Relaxed point defects in FeLiAlIr3 (P3m1)

Each is one defect in a periodic cell, named by the atoms that it adds and removes. Nearby atoms may have rearranged, and its site needn't be the most stable one. Unless it was free, the lattice is the bulk crystal's, which may come from another functional.

One Li vacancy (Al14Fe14Ir42Li13, net moment 0.3 μB), relaxed in r2SCAN:
83
Lattice="-8.3548 -7.2355 0 -2.0887 10.8532 0 4.1774 0 -10.2659" pbc="T T T"
Fe -2.09 -3.616 -10.227
Fe -4.183 0.033 -10.215
Fe 0 0 -10.226
Fe -6.267 3.615 -10.229
Fe -2.086 3.619 -10.231
Fe 2.119 3.605 -10.217
Fe -0.025 7.215 -10.217
Ir -4.135 -4.85 -9.421
Ir -2.093 -1.198 -9.446
Ir 2.084 -1.214 -9.447
Ir 0.009 2.412 -9.446
Ir -4.176 2.462 -9.423
Ir -2.132 6.005 -9.421
Ir 2.088 6.029 -9.439
Li -4.175 -2.421 -8.534
Li -0.009 -2.417 -8.535
Li -6.26 1.213 -8.534
Li -2.089 1.216 -8.536
Li 2.097 1.201 -8.535
Li -0.009 4.826 -8.535
Ir -2.09 -3.675 -7.72
Ir -4.171 -0.007 -7.697
Ir 0 0.001 -7.699
Ir -6.217 3.646 -7.72
Ir -2.137 3.647 -7.721
Ir 2.08 3.616 -7.696
Ir 0.003 7.245 -7.696
Al -4.185 -4.822 -6.896
Al -6.266 -1.206 -6.909
Al -2.084 -1.243 -6.921
Al -4.176 2.404 -6.9
Al -0.034 2.427 -6.918
Al -2.083 6.035 -6.898
Al 0.029 9.67 -6.919
Ir -4.178 -2.415 -5.956
Ir -6.263 1.206 -5.956
Ir -2.092 1.195 -5.961
Ir 2.08 1.214 -5.956
Ir -4.177 4.823 -5.987
Ir -0.002 4.827 -5.955
Ir -2.079 8.444 -5.959
Fe -6.269 -3.618 -5.091
Fe -4.177 -0.003 -5.094
Fe 0 0.001 -5.095
Fe -6.264 3.626 -5.107
Fe -2.096 3.616 -5.106
Fe -4.173 7.226 -5.106
Fe 0.001 7.239 -5.09
Ir -4.178 -4.823 -4.301
Ir -6.266 -1.206 -4.307
Ir -2.088 -1.211 -4.315
Ir -8.352 2.417 -4.308
Ir -4.18 2.411 -4.308
Ir -0.004 2.413 -4.308
Ir -2.087 6.027 -4.305
Li -6.268 -6.028 -3.383
Li -4.176 -2.411 -3.402
Li -6.268 1.206 -3.402
Li -2.09 1.204 -3.406
Li -4.177 4.821 -3.417
Li 0.002 4.824 -3.399
Li -2.089 8.442 -3.402
Ir -6.263 -3.617 -2.563
Ir -8.356 0.004 -2.563
Ir -4.178 0 -2.567
Ir -0.002 0.003 -2.566
Ir -6.267 3.617 -2.57
Ir -2.086 3.617 -2.569
Ir -4.179 7.231 -2.569
Al -6.267 -1.203 -1.775
Al -2.09 -1.209 -1.78
Al -8.36 2.416 -1.766
Al -4.176 2.412 -1.776
Al 0.004 2.416 -1.766
Al -6.264 6.023 -1.762
Al -2.089 6.029 -1.772
Ir -8.352 -2.4 -0.82
Ir -4.18 -2.412 -0.825
Ir -6.266 1.209 -0.826
Ir -2.087 1.203 -0.827
Ir -8.356 4.824 -0.78
Ir -4.168 4.815 -0.824
Ir -2.1 8.438 -0.822
